Relaxed structures from a DFT study of interstitial O near the interface of amorphous Al2O3 on amorphous InGaZnO4

They can include metastable forms and reference structures, such as a clean host or a free molecule. Learned potentials proposed many of the starting structures, and made any amorphous part.

A periodic cell (Al52Ga20In20O159Zn20), relaxed in r2SCAN:
271
Lattice="11 0 0 0 11 0 0 0 25.6374" pbc="T T T"
Ga 8.305 3.764 0.335
O 7.594 9.495 0.254
O 0.298 9.942 0.259
In 2.578 3.959 0.483
Zn 6.988 0.267 0.732
Zn 3.54 0.556 0.709
O 5.727 7.174 0.675
Ga 5.697 5.291 1.113
O 8.997 5.335 1.105
In 3.596 7.519 1.08
O 1.415 7.739 1.144
In 9.436 9.104 1.077
O 5.855 3.22 1.195
In 10.974 6.162 1.19
O 3.843 5.391 1.314
O 3.082 2.226 1.645
O 9.079 2.671 1.625
O 3.364 9.811 1.59
Zn 10.984 2.918 1.65
O 0.408 0.998 1.753
Zn 1.487 9.656 1.862
O 0.941 4.484 2.188
O 5.841 0.287 2.38
O 8.804 10.62 2.473
Ga 5.815 2.118 2.604
O 9.653 7.551 2.552
O 6.405 5.544 2.889
Zn 8.463 5.819 2.97
Ga 10.38 0.318 3.104
O 4.315 7.697 3.091
Ga 2.845 2.037 3.441
Zn 8.864 2.88 3.533
O 0.405 9.737 3.502
In 4.294 9.878 3.491
O 1.062 6.725 3.707
O 7.176 2.09 3.848
O 4.599 2.683 3.904
Zn 4.994 4.695 4.008
Ga 1.342 4.879 3.981
Ga 10.744 7.987 3.99
O 2.907 0.356 4.121
In 7.393 10.922 4.16
O 9.361 4.559 4.27
Zn 2.887 7.123 4.276
In 6.046 7.321 4.31
O 1.631 3.01 4.368
O 10.109 1.472 4.506
O 6.044 9.383 4.468
O 3.206 5.191 4.574
O 7.941 6.897 5.021
Zn 1.621 10.199 5.036
O 2.973 8.84 5.125
Ga 5.703 2.416 5.53
O 8.784 10.067 5.502
O 6.172 4.221 5.552
Zn 0.114 2.958 5.667
O 10.664 8.125 5.788
O 0.844 4.91 5.899
O 6.566 0.879 5.952
In 8.283 4.989 5.981
O 5.051 6.818 6.124
In 2.78 4.047 6.393
In 9.778 0.549 6.523
O 4.119 2.324 6.592
In 8.679 8.245 6.627
O 0.838 10.75 6.724
Zn 0.286 6.529 6.752
In 3.879 8.291 6.943
O 9.7 2.638 7.027
Zn 2.715 0.925 7.117
O 1.475 2.527 7.177
O 4.128 10.392 7.319
Zn 5.642 5.388 7.378
O 9.407 6.292 7.402
O 1.751 7.671 7.599
In 6.335 10.819 7.687
O 7.421 4.435 7.806
O 7.02 8.806 7.801
Ga 0.805 9.279 7.874
O 3.986 4.508 8.037
O 8.416 0.411 8.16
In 8.065 2.555 8.519
O 6.052 1.882 8.64
Ga 4.384 2.709 8.56
O 10.098 9.019 8.569
In 0.231 3.047 8.803
Zn 8.529 5.51 9.041
O 3.303 1.163 9.117
O 4.183 8.318 9.055
Ga 3.853 10.209 9.231
O 5.914 6.107 9.26
O 1.929 9.75 9.336
O 10.927 1.092 9.481
O 9.432 3.806 9.648
Zn 2.238 7.587 9.571
In 6.295 8.139 9.662
O 5.674 10.396 9.817
O 1.692 3.884 9.997
In 9.326 10.954 10.025
Zn 1.616 0.506 10.1
Ga 9.976 7.893 10.094
O 8.305 7.068 10.218
Ga 4.678 5.274 10.321
O 0.469 6.902 10.343
O 4.525 3.407 10.384
Zn 6.074 1.284 10.557
O 8.027 1.53 10.581
O 3.185 6.391 10.748
Ga 2.867 2.99 11.197
O 9.763 9.363 11.259
In 1.189 5.309 11.58
O 2.159 1.379 11.682
In 9.182 2.85 11.721
O 3.38 9.354 11.79
Ga 4.218 7.499 11.946
O 5.888 8.481 11.937
O 5.428 5.922 11.995
Zn 7.522 6.279 11.969
O 5.176 1.222 12.232
O 10.97 3.637 12.244
O 8.112 4.531 12.372
Zn 4.995 10.323 12.364
O 2.823 4.222 12.536
O 10.091 1.044 12.71
Ga 0.911 1.246 13.014
Ga 9.795 8.947 13.06
O 8.298 7.766 13.18
Ga 2.283 9.109 13.286
Zn 4.346 4.893 13.411
O 0.54 8.27 13.372
O 3.249 7.343 13.474
O 0.543 5.604 13.597
Ga 5.898 2.032 13.68
O 7.754 2.166 13.727
Ga 6.685 8.444 13.745
O 1.514 10.731 13.878
O 5.862 3.836 14.001
Al 0.065 3.975 14.043
Al 7.736 4.048 14.028
O 6.246 10.201 14.043
O 0.971 2.476 14.327
O 9.483 9.967 14.537
Al 0.645 6.972 14.602
In 9.294 1.1 14.768
O 9.426 3.743 14.808
O 7.462 5.589 14.971
O 3.105 9.22 15.075
O 5.724 7.619 15.18
O 4.134 5.685 15.322
Al 3.645 7.495 15.292
O 5.311 1.454 15.378
O 10.197 7.246 15.545
Al 1.928 10.418 15.619
O 1.972 6.759 15.699
Al 6.18 10.933 15.652
O 3.079 3.385 15.845
Al 5.84 5.676 15.803
O 0.67 4.264 16.025
Al 8.631 6.498 15.994
Al 9.824 8.98 15.972
Al 1.404 2.516 16.07
Al 2.456 5.041 16.065
O 7.813 0.326 16.224
O 2.202 0.975 16.291
O 8.188 8.273 16.286
Al 4.599 2.747 16.446
O 0.443 9.653 16.353
O 10.526 1.881 16.489
Al 9.822 3.591 16.651
O 5.76 4.1 16.783
O 5.514 9.752 16.773
Al 6.525 8.239 16.886
O 8.958 5.157 17.11
O 8.083 2.81 17.276
O 6.677 6.431 17.299
O 3.955 7.632 17.264
Al 7.293 4.319 17.663
O 2.708 10.132 17.661
Al 7.881 1.15 17.794
O 2.522 5.203 17.84
Al 4.169 9.278 17.807
O 4.254 1.825 17.914
Al 2.57 1.003 18.119
O 1.543 2.582 18.051
Al 0.965 9.583 18.068
Al 2.746 6.859 18.338
O 10.341 3.553 18.491
Al 10.87 1.808 18.62
O 1.4 7.952 18.555
O 10.237 9.136 18.629
O 6.482 0.486 18.685
Al 1.184 4.294 18.665
O 6.834 8.538 18.658
O 0.87 0.222 18.803
O 9.309 0.829 18.779
O 0.191 5.757 18.973
Al 7.308 6.831 19.072
Al 9.509 5.106 19.218
O 7.649 4.973 19.256
O 9.041 6.928 19.299
Al 10.756 7.474 19.305
Al 4.983 1.237 19.426
O 4.551 9.255 19.584
Al 9.477 10.325 19.691
Al 6.407 9.892 19.803
O 3.262 0.737 19.892
O 6.301 3.429 19.915
O 3.468 6.719 19.961
O 5.984 6.494 20.245
O 0.462 1.933 20.434
O 1.938 4.217 20.358
O 5.578 2.396 20.639
O 7.991 10.201 20.562
Al 1.006 0.213 20.699
Al 4.845 7.772 20.708
O 5.489 0.122 20.91
Al 6.145 4.891 20.884
O 2.018 9.708 20.863
O 9.77 4.725 20.971
Al 3.732 10.328 21.018
Al 2.968 5.464 21.077
O 0.108 7.481 21.05
O 10.451 10.424 21.107
Al 1.326 2.987 21.486
O 6.253 8.692 21.459
O 4.439 4.621 21.675
Al 0.071 5.781 21.837
Al 1.639 8.171 21.803
Al 6.564 1.47 21.915
O 3.66 8.326 21.997
O 1.863 6.299 22.173
Al 7.597 9.562 22.162
O 8.201 2.304 22.256
O 7.206 4.931 22.348
Al 8.843 4.168 22.373
O 1.03 0.503 22.527
O 2.74 2.467 22.494
O 0.487 3.991 22.642
O 3.852 10.915 22.829
Al 4.2 3.356 22.913
Al 10.628 10.275 22.879
O 6.945 0.026 23.05
O 9.084 9.081 23.012
O 9.842 5.947 23.148
O 5.633 2.348 23.188
Al 2.482 0.886 23.328
O 0.777 8.886 23.303
O 5.052 6.453 23.594
Al 4.162 7.915 23.633
Al 6.605 5.792 23.786
Al 9.316 7.474 23.794
Al 5.317 10.798 23.823
Al 8.725 1.752 23.889
O 10.013 0.554 24.191
O 9.307 3.549 24.172
O 7.614 7.189 24.24
Al 0.093 3.988 24.325
O 5.364 9.101 24.303
O 4.084 3.485 24.687
O 2.84 8.042 24.759
O 2.147 0.589 24.99
Al 1.063 8.418 25.034
Al 5.715 2.621 25.057
O 6.717 4.62 25.138
O 7.521 1.95 25.201
O 1.009 5.179 25.223
O 5.206 0.799 25.291
O 0.555 2.617 25.349
O 10.291 7.687 25.264
Al 6.584 8.233 25.251
Al 0.444 0.779 25.523

A periodic cell (Al52Ga20In20O159Zn20, charge +1, net moment 1 μB), relaxed in r2SCAN:
271
Lattice="11 0 0 0 11 0 0 0 25.6374" pbc="T T T"
O 7.607 9.528 0.246
O 0.334 9.947 0.269
Ga 8.352 3.828 0.372
In 2.62 3.969 0.504
Zn 7.006 0.301 0.712
Zn 3.59 0.56 0.704
O 5.741 7.204 0.676
Ga 5.721 5.314 1.125
In 3.615 7.533 1.085
In 9.451 9.127 1.064
O 5.848 3.233 1.188
O 9.028 5.386 1.161
In 0.005 6.179 1.201
O 1.437 7.749 1.157
O 3.869 5.407 1.344
O 9.129 2.7 1.623
Zn 0.031 2.927 1.648
O 3.383 9.825 1.596
O 3.109 2.222 1.651
O 0.453 1.01 1.759
Zn 1.509 9.663 1.872
O 0.979 4.495 2.193
O 5.847 0.304 2.36
O 8.822 10.657 2.452
Ga 5.815 2.136 2.593
O 9.667 7.605 2.561
O 6.422 5.563 2.898
Zn 8.492 5.875 3.01
Ga 10.396 0.343 3.093
O 4.326 7.714 3.095
Ga 2.855 2.053 3.446
Zn 8.874 2.909 3.521
O 0.423 9.768 3.51
In 4.308 9.897 3.492
O 1.048 6.738 3.713
O 7.188 2.114 3.826
O 4.607 2.708 3.902
Zn 4.991 4.72 3.992
Ga 1.349 4.893 3.988
Ga 10.755 8.028 3.996
O 2.941 0.383 4.147
In 7.398 10.944 4.123
Zn 2.878 7.141 4.246
O 9.392 4.567 4.289
In 6.057 7.338 4.296
O 1.651 3.025 4.393
O 10.129 1.501 4.498
O 6.057 9.401 4.471
O 3.211 5.217 4.583
O 7.959 6.902 4.995
Zn 1.639 10.233 5.03
O 2.967 8.852 5.109
Ga 5.696 2.44 5.518
O 8.787 10.08 5.464
O 6.166 4.244 5.552
Zn 0.12 2.998 5.679
O 10.674 8.161 5.801
O 6.568 0.906 5.923
O 0.852 4.934 5.905
In 8.287 4.995 5.975
O 5.075 6.834 6.118
In 2.787 4.082 6.401
In 9.783 0.571 6.472
O 4.114 2.354 6.595
In 8.675 8.258 6.591
Zn 0.278 6.547 6.745
O 0.848 10.787 6.718
In 3.876 8.294 6.911
O 9.714 2.657 7.04
Zn 2.699 0.957 7.1
O 1.482 2.584 7.227
Zn 5.647 5.39 7.349
O 4.126 10.403 7.283
O 9.4 6.31 7.401
O 1.748 7.688 7.585
In 6.329 10.814 7.63
O 7.423 4.428 7.794
O 7.033 8.815 7.777
Ga 0.807 9.297 7.843
O 8.416 0.417 8.098
O 3.99 4.529 8.072
In 8.053 2.543 8.482
O 6.041 1.881 8.623
Ga 4.377 2.709 8.557
O 10.108 9.052 8.578
In 0.201 3.065 8.827
Zn 8.5 5.518 9.028
O 4.179 8.315 9.025
O 3.301 1.165 9.105
O 5.943 6.114 9.238
Ga 3.85 10.215 9.179
O 1.934 9.767 9.318
O 10.934 1.109 9.499
Zn 2.254 7.634 9.548
In 6.298 8.152 9.63
O 9.378 3.793 9.686
O 5.669 10.373 9.768
In 9.347 10.91 9.93
Zn 1.628 0.525 10.093
O 1.594 3.897 10.13
Ga 9.99 7.897 10.086
O 8.32 7.078 10.207
Ga 4.684 5.271 10.259
O 0.498 6.931 10.342
O 4.49 3.412 10.388
Zn 6.061 1.217 10.505
O 8.008 1.446 10.535
O 3.192 6.391 10.717
Ga 2.865 3.007 11.239
O 9.783 9.373 11.249
In 1.329 5.434 11.602
O 2.185 1.379 11.698
In 8.991 2.836 11.696
O 3.371 9.311 11.802
Zn 7.507 6.297 11.938
Ga 4.246 7.486 11.924
O 5.898 8.463 11.902
O 5.43 5.891 11.958
O 5.16 1.202 12.175
O 10.825 3.476 12.386
O 8.128 4.581 12.431
Zn 4.976 10.301 12.36
O 2.808 4.227 12.6
O 10.141 1.133 12.658
Ga 0.969 1.179 13.034
Ga 9.787 8.894 13.029
O 8.283 7.751 13.16
O 0.528 8.178 13.334
Ga 2.268 9.025 13.28
Zn 4.374 4.931 13.428
O 3.273 7.255 13.442
O 0.371 5.52 13.489
Ga 5.912 2.019 13.595
O 7.772 2.165 13.619
Ga 6.673 8.416 13.737
O 1.473 10.643 13.867
O 5.857 3.807 14.022
O 6.246 10.183 13.993
Al 7.711 4.068 14.071
Al 10.997 3.931 14.191
O 0.853 2.379 14.366
O 9.503 9.972 14.477
Al 0.572 6.873 14.562
In 9.319 1.124 14.741
O 9.337 3.678 14.915
O 3.079 9.164 15.044
O 7.452 5.556 15.066
O 5.712 7.622 15.165
O 5.299 1.418 15.263
Al 3.661 7.455 15.277
O 4.162 5.656 15.372
O 10.141 7.202 15.505
O 1.955 6.694 15.591
Al 1.901 10.352 15.622
Al 6.166 10.912 15.597
O 3.023 3.344 15.766
O 0.679 4.271 15.934
Al 5.857 5.611 15.922
Al 9.802 8.946 15.905
Al 2.45 5.009 16.041
O 7.813 0.338 16.136
Al 1.345 2.501 16.088
Al 8.601 6.457 16.129
O 2.105 0.935 16.26
Al 4.528 2.67 16.306
O 8.185 8.277 16.325
O 0.404 9.607 16.352
O 10.443 1.891 16.544
O 5.489 9.749 16.73
Al 9.634 3.555 16.771
O 5.635 4.014 16.842
Al 6.502 8.246 16.886
O 9.063 5.192 17.245
O 6.619 6.473 17.335
O 3.919 7.645 17.256
O 7.985 2.757 17.422
O 2.679 10.102 17.624
O 4.228 1.686 17.724
Al 7.919 1.03 17.754
O 2.472 5.194 17.815
Al 4.166 9.292 17.806
O 1.529 2.576 18.019
Al 2.542 0.972 18.071
Al 6.819 3.834 18.114
Al 0.934 9.55 18.068
Al 2.729 6.848 18.325
O 10.321 3.514 18.531
O 1.373 7.921 18.549
O 6.486 0.401 18.575
Al 10.865 1.782 18.624
Al 1.159 4.28 18.693
O 6.747 8.538 18.684
O 10.227 9.105 18.662
O 0.873 0.2 18.805
O 9.319 0.772 18.775
O 0.175 5.737 19.05
Al 7.224 6.815 19.082
Al 9.447 5.095 19.16
Al 5.027 1.308 19.263
O 8.966 6.888 19.3
Al 10.711 7.451 19.315
O 5.75 2.977 19.429
O 7.447 4.894 19.352
O 4.54 9.386 19.613
Al 9.49 10.291 19.716
O 3.314 0.837 19.816
Al 6.405 9.954 19.797
O 3.513 6.72 19.915
O 1.968 4.18 20.348
O 0.476 1.927 20.421
O 6.023 6.537 20.409
O 7.995 10.183 20.55
Al 0.982 0.216 20.712
O 6.523 3.033 20.683
Al 4.828 7.82 20.734
O 5.602 0.536 20.825
O 9.722 4.759 20.936
O 2.059 9.761 20.861
Al 3.733 10.478 20.946
Al 6.262 4.868 20.958
Al 2.998 5.456 21.033
O 0.09 7.541 21.05
O 10.448 10.432 21.136
Al 1.318 2.982 21.496
O 6.137 8.9 21.466
O 4.475 4.589 21.618
Al 0.044 5.815 21.756
Al 1.66 8.184 21.798
Al 6.694 1.6 21.921
O 3.606 8.229 22.02
O 1.832 6.258 22.095
Al 7.595 9.616 22.17
O 8.342 2.349 22.359
Al 8.956 4.223 22.443
O 7.288 4.95 22.427
O 1.048 0.53 22.528
O 2.745 2.503 22.519
O 0.386 3.943 22.624
O 3.899 10.948 22.737
Al 4.208 3.407 22.932
Al 10.643 10.291 22.908
O 6.962 0.085 23.017
O 9.081 9.11 23.02
O 5.667 2.428 23.141
O 9.857 5.967 23.119
Al 2.517 0.894 23.314
O 0.798 8.901 23.304
O 5.075 6.435 23.613
Al 4.174 7.894 23.643
Al 6.643 5.812 23.826
Al 9.336 7.493 23.786
Al 5.347 10.815 23.771
Al 8.814 1.806 23.982
O 10.069 0.57 24.241
O 9.37 3.6 24.298
Al 0.163 3.986 24.347
O 7.635 7.224 24.25
O 5.375 9.117 24.274
O 4.119 3.517 24.696
O 2.856 8.039 24.77
O 2.204 0.554 24.971
Al 5.749 2.643 25.046
Al 1.085 8.425 25.039
O 5.218 0.823 25.235
O 7.539 1.967 25.219
O 6.764 4.657 25.186
O 1.057 5.197 25.226
O 10.315 7.699 25.256
Al 6.593 8.268 25.251
O 0.661 2.619 25.356
Al 0.512 0.778 25.535

A periodic cell (Al52Ga20In20O159Zn20, charge +2), relaxed in r2SCAN:
271
Lattice="11 0 0 0 11 0 0 0 25.6374" pbc="T T T"
Ga 8.356 3.778 0.164
O 7.603 9.451 0.229
O 0.358 9.995 0.287
In 2.617 3.962 0.494
O 5.766 7.141 0.644
Zn 3.513 0.567 0.707
Zn 6.893 0.167 0.781
Ga 5.72 5.263 1.096
O 9.043 5.35 1.058
In 3.646 7.522 1.079
In 9.44 9.17 1.139
O 5.809 3.201 1.183
In 0.023 6.204 1.231
O 1.467 7.761 1.167
O 3.872 5.389 1.351
Zn 10.957 2.992 1.548
O 9.033 2.8 1.599
O 3.382 9.834 1.607
O 0.341 1.079 1.711
O 3.05 2.231 1.654
Zn 1.507 9.672 1.885
O 0.913 4.501 2.227
O 5.827 0.301 2.433
O 8.773 10.694 2.468
Ga 5.821 2.143 2.612
O 9.626 7.574 2.591
O 6.42 5.54 2.887
Zn 8.464 5.822 2.91
Ga 10.374 0.376 3.083
O 4.33 7.707 3.099
Ga 2.837 2.061 3.452
Zn 8.854 2.913 3.512
O 0.374 9.777 3.496
In 4.287 9.895 3.517
O 1.028 6.749 3.725
O 7.169 2.133 3.868
O 4.593 2.715 3.907
Zn 4.96 4.728 3.975
Ga 1.317 4.896 4.006
Ga 10.716 8.021 4.019
O 2.9 0.382 4.141
O 9.349 4.594 4.244
Zn 2.864 7.146 4.241
In 7.37 10.944 4.173
In 6.051 7.334 4.319
O 1.652 3.033 4.412
O 10.097 1.518 4.494
O 6.03 9.396 4.507
O 3.188 5.224 4.594
Zn 1.602 10.225 5.027
O 7.929 6.925 5.061
O 2.946 8.853 5.116
Ga 5.687 2.443 5.525
O 8.778 10.076 5.48
O 6.135 4.264 5.571
Zn 0.12 2.96 5.675
O 10.66 8.16 5.825
O 0.824 4.92 5.919
O 6.545 0.905 5.955
In 8.298 5.014 5.964
O 5.05 6.83 6.142
In 2.772 4.071 6.406
In 9.762 0.567 6.49
O 4.111 2.352 6.609
In 8.658 8.267 6.633
O 0.821 10.772 6.722
Zn 0.273 6.539 6.759
In 3.848 8.289 6.933
O 9.698 2.65 7.031
Zn 2.697 0.933 7.107
O 1.475 2.544 7.198
Zn 5.65 5.377 7.341
O 4.109 10.388 7.317
O 9.398 6.299 7.413
O 1.736 7.675 7.598
In 6.307 10.818 7.67
O 7.419 4.433 7.785
O 7.011 8.82 7.814
Ga 0.776 9.279 7.842
O 8.399 0.411 8.123
O 3.991 4.524 8.082
In 8.052 2.538 8.509
O 6.042 1.873 8.645
Ga 4.369 2.687 8.563
O 10.075 9.034 8.579
In 0.203 3.043 8.8
Zn 8.519 5.497 9.028
O 3.278 1.151 9.116
O 4.153 8.306 9.06
O 5.895 6.098 9.225
Ga 3.825 10.206 9.224
O 1.899 9.743 9.323
O 10.893 1.109 9.527
Zn 2.206 7.616 9.572
O 9.394 3.795 9.654
In 6.272 8.14 9.653
O 5.645 10.378 9.817
O 1.66 3.865 10.02
In 9.311 10.9 9.965
Zn 1.585 0.495 10.092
Ga 9.949 7.88 10.086
Ga 4.596 5.248 10.207
O 8.278 7.048 10.208
O 0.445 6.895 10.324
O 4.494 3.382 10.384
Zn 6.071 1.251 10.547
O 8.022 1.477 10.572
O 3.139 6.372 10.728
Ga 2.848 2.954 11.191
O 9.728 9.338 11.259
In 1.172 5.317 11.559
O 2.148 1.346 11.686
In 9.16 2.789 11.715
O 3.362 9.325 11.791
O 5.394 5.865 11.928
Zn 7.494 6.246 11.933
Ga 4.194 7.473 11.921
O 5.876 8.426 11.924
O 5.171 1.19 12.218
O 10.915 3.66 12.241
Zn 4.986 10.289 12.348
O 8.118 4.514 12.37
O 2.815 4.208 12.529
O 10.105 1.036 12.737
Ga 0.927 1.185 13.036
Ga 9.78 8.885 13.048
O 8.282 7.702 13.18
Ga 2.28 9.084 13.299
Zn 4.357 4.879 13.371
O 0.536 8.237 13.364
O 3.262 7.315 13.471
Ga 5.908 2.002 13.649
O 0.58 5.578 13.587
O 7.765 2.149 13.717
Ga 6.677 8.402 13.736
O 1.498 10.689 13.922
O 5.868 3.82 13.951
Al 0.075 3.963 14.05
Al 7.75 4.023 14.029
O 6.233 10.154 14.028
O 1.034 2.484 14.28
O 9.476 9.893 14.534
Al 0.648 6.946 14.596
In 9.28 1.018 14.747
O 9.432 3.756 14.797
O 7.468 5.527 15.023
O 3.103 9.188 15.085
O 5.742 7.571 15.195
O 5.315 1.421 15.34
O 4.121 5.659 15.303
Al 3.642 7.47 15.295
O 10.199 7.188 15.549
Al 6.17 10.891 15.636
O 1.969 6.74 15.699
Al 1.929 10.373 15.667
O 3.068 3.366 15.822
Al 5.819 5.669 15.792
Al 1.423 2.472 16.046
O 0.66 4.226 16
Al 8.642 6.455 16.02
Al 9.829 8.928 15.977
Al 2.437 5.015 16.052
O 7.814 0.269 16.195
O 2.25 0.943 16.3
O 8.204 8.213 16.344
O 10.544 1.82 16.396
Al 4.587 2.712 16.389
O 0.431 9.615 16.4
Al 9.835 3.517 16.602
O 5.733 4.062 16.72
O 5.535 9.716 16.782
Al 6.529 8.19 16.917
O 8.08 2.764 17.201
O 8.954 5.106 17.17
O 6.663 6.357 17.328
O 3.965 7.623 17.269
Al 7.264 4.274 17.558
O 2.708 10.089 17.695
Al 7.905 1.104 17.754
O 2.47 5.191 17.829
Al 4.194 9.271 17.837
O 4.304 1.869 17.898
O 1.553 2.539 18.041
Al 2.636 0.994 18.137
Al 0.958 9.514 18.12
Al 2.754 6.839 18.324
O 10.343 3.469 18.413
Al 10.908 1.75 18.624
O 1.351 7.85 18.558
O 6.505 0.482 18.66
O 9.337 0.784 18.741
Al 1.2 4.242 18.694
O 6.781 8.453 18.703
O 10.22 9.039 18.694
O 0.882 0.176 18.84
Al 9.44 4.969 19.09
Al 7.214 6.728 19.122
O 0.127 5.622 19.169
O 7.412 4.707 19.259
O 8.963 6.74 19.326
Al 5.112 1.444 19.44
Al 10.716 7.377 19.381
O 4.587 9.313 19.619
Al 9.497 10.295 19.691
Al 6.417 9.915 19.79
O 3.378 0.826 19.881
O 3.52 6.718 19.92
O 2.017 4.182 20.331
O 0.482 1.936 20.438
O 5.974 2.748 20.416
O 5.985 6.353 20.358
O 8.01 10.157 20.544
Al 0.989 0.213 20.733
Al 6.128 4.579 20.749
Al 4.89 7.739 20.724
O 9.452 4.089 20.765
O 5.59 0.285 20.917
O 2.073 9.764 20.854
Al 3.037 5.447 21.035
Al 3.781 10.408 20.983
O 0.2 7.506 21.092
O 10.454 10.405 21.119
O 6.252 8.719 21.446
Al 1.354 3.004 21.483
O 4.426 4.525 21.63
O 9.511 5.313 21.6
Al 6.508 1.623 21.758
Al 1.753 8.225 21.81
Al 0.282 5.906 22.018
O 3.695 8.332 21.989
Al 7.641 9.502 22.141
O 2.033 6.343 22.17
O 8.182 2.088 22.305
O 7.077 4.668 22.316
Al 8.651 3.825 22.409
O 2.726 2.447 22.499
O 1.02 0.485 22.551
O 0.534 4.093 22.569
O 3.877 10.912 22.807
Al 4.177 3.339 22.925
Al 10.657 10.225 22.886
O 9.123 9.016 22.989
O 5.585 2.266 23.139
O 7.067 10.96 23.148
Al 2.488 0.872 23.326
O 0.842 8.893 23.325
O 10.433 6.167 23.536
O 5.079 6.435 23.561
Al 4.185 7.894 23.624
Al 6.605 5.7 23.695
Al 8.375 1.142 23.826
Al 5.343 10.786 23.805
Al 9.393 7.499 23.899
O 9.247 3.822 24.109
O 9.944 0.403 24.185
O 7.673 7.083 24.168
Al 0.027 4.19 24.262
O 5.413 9.074 24.258
O 4.104 3.468 24.685
O 2.884 8.06 24.774
O 2.13 0.681 24.994
Al 5.721 2.596 25.059
O 6.697 4.575 25.108
Al 1.108 8.461 25.071
O 7.51 1.893 25.18
O 0.389 2.675 25.238
Al 6.629 8.163 25.185
O 5.201 0.764 25.291
O 1.097 5.17 25.292
O 10.284 7.804 25.396
Al 0.397 0.839 25.479
